Relaxed surfaces of Ga3Pt5 (Cmmm)

Miller indices refer to the conventional cell with roughly a = 7.4 Å, b = 8.0 Å, c = 3.9 Å. A slab's termination, or an adsorbate's site, needn't be the most stable one. Unless it was free, the lattice is the bulk crystal's, which may come from another functional.

A (110) slab (18 Ga and 30 Pt atoms), relaxed in r2SCAN with the first 24 atoms held:
48
Lattice="6.7672 0 0 2.1428 6.419 0 0 0 30.6523" pbc="T T F"
Pt 0.155 0.111 11.417
Pt 2.382 1.716 11.417
Pt 4.61 3.321 11.417
Pt 6.837 4.926 11.417
Ga 4.556 0.845 12.587
Ga 2.244 4.054 12.587
Pt 6.777 2.445 13.024
Pt 4.465 5.654 13.024
Ga 0.309 0.223 14.156
Pt 2.537 1.828 14.156
Ga 4.764 3.432 14.156
Pt 6.992 5.037 14.156
Pt 5.063 1.21 15.288
Pt 2.751 4.42 15.288
Ga 7.285 2.81 15.724
Ga 4.972 6.02 15.724
Pt 0.464 0.334 16.895
Pt 2.691 1.939 16.895
Pt 4.919 3.544 16.895
Pt 7.146 5.148 16.895
Ga 4.865 1.068 18.065
Ga 2.553 4.277 18.065
Pt 7.087 2.668 18.501
Pt 4.775 5.877 18.501
Ga 4.099 0.516 7.417
Pt 6.251 2.066 7.812
Pt 4.269 5.513 7.85
Ga 4.115 3.132 8.316
Ga 8.729 6.121 8.316
Pt 2.107 1.692 8.645
Pt 6.727 4.672 8.645
Pt 4.672 0.928 9.949
Pt 2.434 4.191 9.876
Ga 6.902 2.535 10.242
Ga 4.605 5.755 10.288
Pt 2.982 2.046 19.576
Pt 7.34 5.39 19.576
Ga 0.804 0.634 19.822
Ga 5.31 3.771 19.822
Pt 3.032 4.622 20.543
Pt 5.362 1.425 20.993
Pt 2.87 2.445 22.248
Pt 7.682 5.157 22.248
Pt 1.017 0.376 22.311
Pt 5.133 4.056 22.311
Ga 3.525 0.102 22.421
Ga 7.151 2.714 22.544
Ga 2.973 4.58 23.486

A (110) slab (9 Ga and 15 Pt atoms), relaxed in r2SCAN with the first 10 atoms held:
24
Lattice="3.9556 0 0 0 5.4907 0 0 0 30.2161" pbc="T T F"
Ga 1.978 4.19 12.151
Pt 1.978 1.438 12.587
Ga 0 0.381 13.72
Pt 0 3.127 13.72
Pt 1.978 4.816 14.852
Ga 1.978 2.063 15.288
Pt 0 0.572 16.458
Pt 0 3.317 16.458
Ga 1.978 4.572 17.629
Pt 1.978 1.819 18.065
Pt 1.978 0.945 7.511
Ga 0 4.999 7.87
Pt 0 2.591 8.284
Pt 1.978 4.277 9.466
Ga 1.978 1.576 9.853
Pt 0 0.108 11.034
Pt 0 2.853 11.019
Pt 0 3.617 19.144
Ga 0 1.102 19.434
Pt 1.978 5.189 20.241
Pt 0 3.755 21.87
Pt 0 0.953 21.973
Ga 1.978 2.36 22.346
Ga 1.978 5.064 22.839

A (221) slab (15 Ga and 25 Pt atoms), relaxed in r2SCAN:
40
Lattice="5.4907 0 0 0.3812 9.6224 0 0 0 23.6165" pbc="T T F"
Ga 0.435 2.981 7.129
Ga 2.299 5.619 7.154
Ga 4.29 0.578 7.282
Pt 1.424 0.671 7.312
Pt 3.189 3.055 7.315
Pt 3.537 7.974 7.34
Pt 0.792 7.711 7.441
Pt 4.875 5.237 7.512
Pt 1.486 4.061 9.352
Ga 2.137 8.818 9.389
Ga 0.433 6.332 9.517
Pt 2.964 1.531 9.569
Pt 3.245 6.34 9.58
Pt 0.199 1.579 9.67
Ga 4.238 3.818 9.677
Pt 4.825 8.653 9.788
Ga 1.671 2.521 11.627
Pt 1.483 7.332 11.554
Ga 0 0 11.808
Pt 2.745 0 11.808
Pt 0.191 4.811 11.808
Pt 2.936 4.811 11.808
Ga 4.201 7.101 11.989
Pt 4.389 2.291 12.062
Pt 1.047 0.969 13.829
Ga 1.634 5.804 13.939
Pt 5.673 8.043 13.947
Pt 2.626 3.283 14.037
Pt 2.908 8.091 14.047
Ga 5.439 3.29 14.099
Ga 3.735 0.805 14.228
Pt 4.386 5.561 14.265
Pt 0.997 4.385 16.105
Pt 5.08 1.911 16.175
Pt 2.335 1.648 16.277
Pt 2.683 6.567 16.301
Ga 1.581 9.044 16.335
Pt 4.448 8.952 16.305
Ga 3.573 4.004 16.463
Ga 5.437 6.641 16.488

A (010) slab (18 Ga and 30 Pt atoms), relaxed in r2SCAN:
48
Lattice="7.4906 0 0 0 7.9113 0 0 0 26.265" pbc="T T F"
Pt 2.228 0 7.323
Pt 5.263 0 7.323
Ga 3.745 1.984 7.421
Ga 3.745 5.927 7.421
Ga 0 0 8.435
Ga 0 3.956 8.765
Pt 3.745 3.956 8.854
Pt 1.559 2.023 9.145
Pt 5.932 2.023 9.145
Pt 1.559 5.888 9.145
Pt 5.932 5.888 9.145
Pt 3.745 0 9.514
Ga 3.745 2.083 10.856
Ga 3.745 5.829 10.856
Pt 2.017 3.956 11.116
Pt 5.473 3.956 11.116
Pt 1.681 0 11.205
Pt 5.809 0 11.205
Ga 0 1.979 11.275
Ga 0 5.932 11.275
Pt 0 3.956 12.918
Ga 3.745 0 13.003
Pt 2.166 1.978 13.133
Pt 5.325 1.978 13.133
Pt 2.166 5.933 13.133
Pt 5.325 5.933 13.133
Pt 0 0 13.347
Ga 3.745 3.956 13.262
Ga 0 1.976 14.99
Ga 0 5.935 14.99
Pt 2.017 0 15.149
Pt 5.473 0 15.149
Pt 1.681 3.956 15.06
Pt 5.809 3.956 15.06
Ga 3.745 1.873 15.409
Ga 3.745 6.038 15.409
Pt 3.745 3.956 16.751
Pt 1.559 1.932 17.12
Pt 5.932 1.932 17.12
Pt 1.559 5.979 17.12
Pt 5.932 5.979 17.12
Pt 3.745 0 17.411
Ga 0 0 17.5
Ga 0 3.956 17.83
Ga 3.745 1.971 18.844
Ga 3.745 5.94 18.844
Pt 2.228 3.956 18.942
Pt 5.263 3.956 18.942

A (130) slab (30 Ga and 50 Pt atoms), relaxed in r2SCAN:
80
Lattice="7.9113 0 0 0 11.9317 0 0 0 26.8229" pbc="T T F"
Pt 3.956 5.512 7.372
Pt 0 11.372 7.372
Ga 0 1.959 7.869
Ga 1.682 6.161 7.992
Ga 6.229 6.161 7.992
Ga 1.94 9.818 7.974
Ga 5.971 9.818 7.974
Ga 3.956 1.875 8.062
Pt 2.001 3.472 8.093
Pt 5.91 3.472 8.093
Pt 3.956 8.16 8.24
Pt 0 7.973 8.435
Pt 1.977 0.672 8.979
Pt 5.934 0.672 8.979
Pt 0 4.883 9.443
Pt 3.956 10.576 9.455
Pt 3.956 4.529 9.715
Pt 0 10.498 9.807
Pt 2.019 8.549 10.341
Pt 5.892 8.549 10.341
Ga 1.977 2.815 10.512
Ga 5.934 2.815 10.512
Ga 3.956 6.941 10.539
Ga 0 7.005 10.804
Pt 3.956 0.949 11.03
Pt 0 0.984 11.058
Ga 2.049 11.102 11.225
Ga 5.863 11.102 11.225
Pt 1.998 5.585 11.439
Pt 5.913 5.585 11.439
Pt 0 3.561 11.93
Pt 3.956 3.491 12.116
Pt 0 9.246 12.143
Pt 3.956 9.25 12.183
Pt 1.994 1.542 13.051
Pt 5.917 1.542 13.051
Ga 2.009 7.742 13.057
Ga 5.902 7.742 13.057
Ga 0 0.015 13.398
Pt 0 5.97 13.39
Pt 3.956 5.962 13.433
Ga 3.956 11.916 13.425
Ga 1.946 4.189 13.766
Ga 5.965 4.189 13.766
Pt 1.961 10.39 13.772
Pt 5.95 10.39 13.772
Pt 0 2.682 14.64
Pt 3.956 2.686 14.68
Pt 0 8.44 14.707
Pt 3.956 8.37 14.893
Pt 1.957 6.346 15.384
Pt 5.954 6.346 15.384
Ga 1.907 0.83 15.598
Ga 6.004 0.83 15.598
Pt 3.956 10.947 15.765
Pt 0 10.983 15.793
Ga 3.956 4.927 16.019
Ga 0 4.991 16.283
Ga 1.978 9.117 16.311
Ga 5.933 9.117 16.311
Pt 1.936 3.383 16.482
Pt 5.975 3.383 16.482
Pt 3.956 1.434 17.016
Pt 0 7.403 17.108
Pt 0 1.356 17.368
Pt 3.956 7.049 17.38
Pt 1.978 11.259 17.844
Pt 5.933 11.259 17.844
Pt 3.956 3.959 18.388
Pt 0 3.771 18.583
Pt 1.954 8.46 18.73
Pt 5.957 8.46 18.73
Ga 2.015 2.113 18.849
Ga 5.896 2.113 18.849
Ga 2.273 5.771 18.831
Ga 5.638 5.771 18.831
Ga 0 10.057 18.761
Ga 3.956 9.972 18.954
Pt 3.956 0.56 19.451
Pt 0 6.42 19.451

A (111) slab (24 Ga and 40 Pt atoms), relaxed in r2SCAN:
64
Lattice="5.4907 0 0 0.7624 13.5128 0 0 0 27.0473" pbc="T T F"
Ga 0.359 4.609 7.303
Pt 3.175 4.922 7.608
Ga 2.113 7.199 7.6
Pt 5.027 6.912 7.781
Ga 1.492 0.306 8.013
Pt 4.446 0.034 8.28
Pt 2.886 2.33 8.622
Pt 5.619 2.471 8.593
Ga 4.714 11.164 8.589
Pt 3.454 9.063 8.682
Pt 0.765 9.129 8.772
Pt 2.023 11.534 9.206
Pt 1.435 4.632 9.662
Ga 4.256 4.263 9.838
Ga 0.409 6.871 10.102
Pt 3.259 6.667 10.22
Pt 2.682 0.154 10.372
Ga 6.212 13.287 10.479
Ga 2.184 9.243 10.909
Ga 1.709 2.43 10.989
Pt 4.555 2.029 11.287
Pt 4.765 8.84 11.258
Pt 3.492 11.344 11.761
Pt 0.723 11.16 11.906
Pt 2.994 4.542 12.097
Pt 5.739 4.512 12.154
Pt 1.482 7.076 12.393
Pt 1.065 0.171 12.677
Ga 4.212 6.7 12.701
Ga 4.514 13.398 12.932
Pt 2.782 2.214 13.532
Ga 5.86 9.064 13.483
Pt 3.09 9.174 13.515
Ga 5.503 2.324 13.564
Ga 2.12 11.503 14.115
Ga 1.66 4.688 14.346
Pt 4.807 11.217 14.37
Pt 4.389 4.313 14.654
Pt 5.623 6.876 14.893
Pt 2.878 6.846 14.951
Pt 5.149 0.229 15.142
Pt 2.38 0.044 15.286
Pt 1.107 2.548 15.789
Pt 1.317 9.359 15.76
Ga 3.688 2.145 16.138
Ga 4.163 8.958 16.059
Ga 5.913 11.614 16.568
Pt 3.19 11.234 16.675
Pt 2.612 4.721 16.827
Ga 5.463 4.517 16.946
Ga 1.616 7.125 17.209
Pt 4.437 6.756 17.385
Pt 4.612 13.367 17.841
Pt 5.107 2.259 18.276
Pt 2.418 2.326 18.365
Pt 2.986 9.058 18.426
Ga 1.158 0.225 18.459
Pt 5.744 8.917 18.454
Pt 1.426 11.354 18.767
Ga 4.38 11.082 19.034
Pt 0.845 4.476 19.266
Ga 3.759 4.19 19.448
Pt 2.697 6.466 19.44
Ga 5.513 6.779 19.744

A (311) slab (18 Ga and 30 Pt atoms), relaxed in r2SCAN with the first 18 atoms held:
48
Lattice="6.7672 0 0 2.4521 8.609 0 0 0 26.2812" pbc="T T F"
Ga 6.699 8.091 11.003
Pt 2.442 3.958 11.194
Ga 4.455 2.476 11.439
Pt 2.297 6.781 11.439
Pt 6.468 0.994 11.685
Ga 4.663 5.47 11.876
Pt 6.682 3.714 12.46
Pt 4.525 8.019 12.46
Ga 1.935 1.958 13.045
Pt 6.897 6.434 13.236
Pt 4.3 0.648 13.481
Ga 2.143 4.952 13.481
Pt 4.156 3.47 13.727
Ga 2.351 7.946 13.918
Pt 6.528 1.886 14.502
Pt 4.37 6.19 14.502
Ga 6.39 4.434 15.087
Pt 2.133 0.301 15.278
Pt 3.198 7.59 7.26
Ga 2.226 5.397 7.484
Ga 5.021 5.948 7.502
Pt 7.06 1.62 7.737
Ga 2.724 0.52 7.826
Pt 6.852 4.364 7.839
Pt 7.115 7.315 8.299
Pt 2.473 3.069 8.382
Pt 4.69 1.413 9.123
Pt 4.612 4.249 9.488
Ga 2.438 8.409 9.451
Pt 4.622 7.098 9.796
Ga 7.024 2.956 9.922
Pt 6.886 5.544 10.448
Pt 2.259 1.253 10.49
Pt 1.968 3.16 15.485
Ga 6.493 7.331 15.585
Pt 1.918 5.988 15.734
Ga 4.295 1.783 15.861
Pt 6.344 0.03 16.469
Pt 4.135 4.466 16.622
Pt 6.533 2.717 17.352
Pt 6.487 5.463 17.465
Ga 1.677 1.15 17.66
Pt 6.083 8.178 17.875
Ga 1.916 4.231 17.986
Pt 3.775 2.34 18.228
Ga 4.247 6.499 18.171
Pt 8.612 6.856 18.448
Ga 5.646 0.757 18.867

A (021) slab (24 Ga and 40 Pt atoms), relaxed in r2SCAN:
64
Lattice="7.4906 0 0 0 11.2725 0 0 0 25.4912" pbc="T T F"
Ga 0 0.381 7.212
Ga 3.745 2.727 7.528
Ga 0 8.349 7.457
Pt 3.745 0.128 7.653
Ga 0 5.644 7.962
Pt 1.543 10.061 8.423
Pt 5.948 10.061 8.423
Pt 1.634 1.654 8.495
Pt 5.857 1.654 8.495
Pt 2.076 4.441 8.566
Pt 5.414 4.441 8.566
Pt 1.928 7.205 8.629
Pt 5.563 7.205 8.629
Ga 3.745 8.931 9.012
Ga 0 3.257 9.53
Ga 3.745 5.821 9.898
Ga 3.745 0.377 10.049
Pt 3.745 2.952 10.18
Pt 0 8.522 10.2
Ga 0 11.089 10.298
Pt 2.306 9.813 11.236
Pt 5.184 9.813 11.236
Pt 1.761 1.359 11.292
Pt 5.73 1.359 11.292
Pt 1.489 4.151 11.397
Pt 6.002 4.151 11.397
Pt 1.915 7.036 11.384
Pt 5.576 7.036 11.384
Pt 3.745 5.408 12.538
Ga 0 5.79 12.486
Ga 3.745 2.823 12.675
Ga 0 8.654 12.715
Ga 0 2.645 12.816
Ga 3.745 8.087 12.776
Pt 0 0.061 12.954
Ga 3.745 10.951 13.005
Pt 2.256 1.317 14.094
Pt 5.234 1.317 14.094
Pt 1.83 9.704 14.107
Pt 5.66 9.704 14.107
Pt 1.985 4.109 14.199
Pt 5.506 4.109 14.199
Pt 1.439 6.928 14.255
Pt 6.051 6.928 14.255
Ga 3.745 5.652 15.193
Pt 0 2.517 15.311
Pt 3.745 8.219 15.292
Ga 0 5.091 15.442
Ga 0 10.92 15.593
Ga 3.745 2.211 15.961
Ga 0 7.809 16.48
Pt 1.669 1.027 16.926
Pt 5.822 1.027 16.926
Pt 1.818 9.535 16.863
Pt 5.673 9.535 16.863
Pt 2.112 3.814 16.996
Pt 5.379 3.814 16.996
Pt 2.202 6.679 17.068
Pt 5.288 6.679 17.068
Ga 3.745 11.097 17.529
Pt 0 5.341 17.839
Ga 0 2.742 17.963
Ga 3.745 8.392 18.034
Ga 3.745 5.087 18.279
